Relaxed surfaces of SrCdI3 (R-3)

Miller indices refer to the conventional cell with roughly a = 7.9 Å, c = 22.1 Å. A slab's termination, or an adsorbate's site, needn't be the most stable one. Unless it was free, the lattice is the bulk crystal's, which may come from another functional.

A (0001) slab (4 Cd, 12 I and 4 Sr atoms), relaxed in r2SCAN+rVV10:
20
Lattice="7.903 0 0 -3.9515 6.8442 0 0 0 26.8882" pbc="T T F"
I 1.099 2.292 7.502
I -2.516 4.747 7.502
I 1.417 6.65 7.502
Cd 3.952 2.281 8.385
Sr 0 0 9.601
Sr 0 4.563 9.642
Cd 3.952 2.281 11.001
I -1.055 2.262 11.763
I 2.52 4.799 11.763
I -1.465 6.627 11.763
I 5.007 0.019 15.125
I 1.465 2.499 15.125
I 5.383 4.326 15.125
Cd 0 0 15.887
Sr 0 4.563 17.246
Sr 3.952 2.281 17.287
Cd 0 0 18.503
I -1.417 2.476 19.386
I 2.516 4.379 19.386
I -1.099 6.833 19.386

A (01-15) slab (6 Cd, 18 I and 6 Sr atoms), relaxed in r2SCAN+rVV10 with the first 10 atoms held:
30
Lattice="7.903 0 0 3.9515 13.5581 0 0 0 26.3506" pbc="T T F"
I 8.972 10.616 11.399
Sr 3.952 0.092 11.991
Cd 3.952 10.989 12.069
I 2.469 2.944 12.562
I 5.351 8.455 12.787
I 6.503 1.386 13.563
I 9.386 6.897 13.788
Cd 3.952 12.41 14.282
Sr 7.903 9.749 14.359
I 6.834 12.783 14.951
I 6.626 6.628 6.984
I 1.309 3.059 7.935
Sr 9.122 6.198 8.867
Cd 4.872 5.973 9.128
I 3.453 8.491 9.07
I 5.088 1.259 9.184
Cd 3.595 3.714 9.807
I 5.339 12.704 10.04
Sr 7.858 2.043 10.679
I 7.065 5.214 11.133
I 4.789 4.628 15.217
Sr 3.996 7.798 15.672
I 10.467 10.695 16.31
Cd 8.259 6.127 16.544
Cd 6.983 3.868 17.222
I 6.767 8.582 17.167
I 0.499 1.35 17.28
Sr 2.732 3.643 17.483
I 2.643 6.783 18.416
I 5.229 3.213 19.367

A (10-14) slab (6 Cd, 18 I and 6 Sr atoms), relaxed in r2SCAN+rVV10 with the first 10 atoms held:
30
Lattice="7.903 0 0 0 11.7038 0 0 0 27.1543" pbc="T T F"
I 2.882 8.222 11.985
Sr 3.952 5.14 12.103
I 5.351 2.209 12.492
Cd 0 7.706 12.552
I 6.42 10.113 13.503
I 1.483 3.653 13.651
Cd 0 6.059 14.602
I 2.552 11.556 14.663
Sr 3.952 8.625 15.051
I 5.021 5.543 15.169
I 1.465 11.106 6.288
I 6.567 2.692 7.885
Sr 6.729 11.166 8.021
I 4.588 8.828 8.108
Cd 3.105 11.241 8.631
I 2.756 4.154 9.274
Cd 4.337 1.67 9.689
I 6.647 6.094 10.372
I 0.733 11.508 10.588
Sr 0.079 3.086 10.771
Sr 7.824 10.679 16.384
I 7.17 2.257 16.566
I 1.256 7.671 16.782
Cd 3.566 0.391 17.466
I 5.147 9.611 17.88
Cd 4.798 2.525 18.523
I 3.315 4.937 19.046
Sr 1.174 2.599 19.133
I 1.336 11.073 19.27
I 6.438 2.659 20.866

A (01-12) slab (6 Cd, 18 I and 6 Sr atoms), relaxed in r2SCAN+rVV10 with the first 14 atoms held:
30
Lattice="7.903 0 0 0 8.6325 0 0 0 32.2439" pbc="T T F"
Sr 0 4.458 12.218
I 1.483 1.637 12.924
I 2.469 6.173 13.51
Sr 3.952 3.351 14.216
I 5.021 0.356 14.982
I 6.503 5.194 15.082
Cd 0 0.98 15.427
Cd 0 3.212 16.817
I 1.4 7.631 17.162
I 2.882 3.836 17.262
Sr 3.952 0.841 18.028
I 5.434 6.652 18.734
I 6.42 2.555 19.32
Sr 0 8.366 20.026
I 6.607 7.318 6.975
I 3.268 1.071 8.149
Sr 1.089 7.589 9.019
Cd 4.756 7.451 9.099
I 1.188 4.336 9.277
Cd 3.594 5.625 10.669
I 5.11 3.155 11.206
I 6.874 7.576 11.432
I 1.029 5.249 20.812
I 2.793 1.037 21.038
Cd 4.309 7.2 21.575
I 6.715 8.489 22.967
Cd 3.147 5.374 23.145
Sr 6.814 5.236 23.225
I 4.635 3.121 24.095
I 1.296 5.507 25.269

A (10-17) slab (8 Cd, 24 I and 8 Sr atoms), relaxed in r2SCAN+rVV10 with the first 18 atoms held:
40
Lattice="7.903 0 0 -3.9515 17.5709 0 0 0 29.5477" pbc="T T F"
Sr 0 11.763 12.418
I 2.882 16.846 12.398
Cd 3.952 9.166 12.609
Cd 0 16.483 13.073
I 1.069 8.803 13.284
Sr 3.952 13.886 13.264
I 2.469 1.478 13.409
I 6.503 3.161 14.181
I 5.351 11.137 14.355
I 1.483 12.82 15.128
Sr 0 0.413 15.273
I 2.882 5.496 15.252
Cd 0 15.386 15.463
Cd 0 5.133 15.928
Sr 3.952 2.535 16.118
I -2.882 15.024 16.139
I -1.483 7.699 16.263
I 1.4 17.358 17.21
I -1.411 6.334 7.813
I 2.38 8.782 8.086
I -1.192 10.686 9.515
Sr 3.992 6.449 9.66
Cd 3.843 10.214 10.188
Sr 0.058 7.717 10.295
I 2.507 12.821 10.512
I 1.572 4.975 10.956
I -1.401 14.572 11.28
I 5.615 6.691 12.414
I 2.442 9.427 17.096
I 1.43 1.492 17.99
Sr 3.838 6.721 18.196
Cd -0.076 4.192 18.367
Cd 4.777 12.753 18.421
I -0.336 12.535 18.469
Sr -0.177 9.191 18.969
I 4.952 3.758 19.086
Cd 3.134 11.034 19.578
I 1.14 6.261 20.102
I 4.979 8.69 20.52
I 1.337 10.387 21.565

A (0001) slab (6 Cd, 18 I and 6 Sr atoms), relaxed in r2SCAN+rVV10 with the first 10 atoms held:
30
Lattice="7.903 0 0 -3.9515 6.8442 0 0 0 34.2163" pbc="T T F"
I 5.021 0.048 15.028
I 1.483 2.472 15.028
I 5.351 4.324 15.028
Cd 0 0 15.793
Sr 0 4.563 17.05
Sr 3.952 2.281 17.166
Cd 0 0 18.423
I -1.4 2.52 19.188
I 2.469 4.372 19.188
I -1.069 6.796 19.188
I 1.101 2.294 7.416
I -2.516 4.744 7.416
I 1.415 6.651 7.416
Cd 3.952 2.281 8.303
Sr 0 0 9.514
Sr 0 4.563 9.555
Cd 3.952 2.281 10.921
I -1.05 2.261 11.674
I 2.519 4.804 11.674
I -1.469 6.623 11.674
I 5.42 0.221 22.542
I 1.433 2.04 22.542
I 5.002 4.584 22.542
Cd 0 4.563 23.295
Sr 0 0 24.702
Sr 3.952 2.281 24.661
Cd 0 4.563 25.914
I 2.537 0.193 26.8
I 6.467 2.1 26.8
I 2.851 4.551 26.8
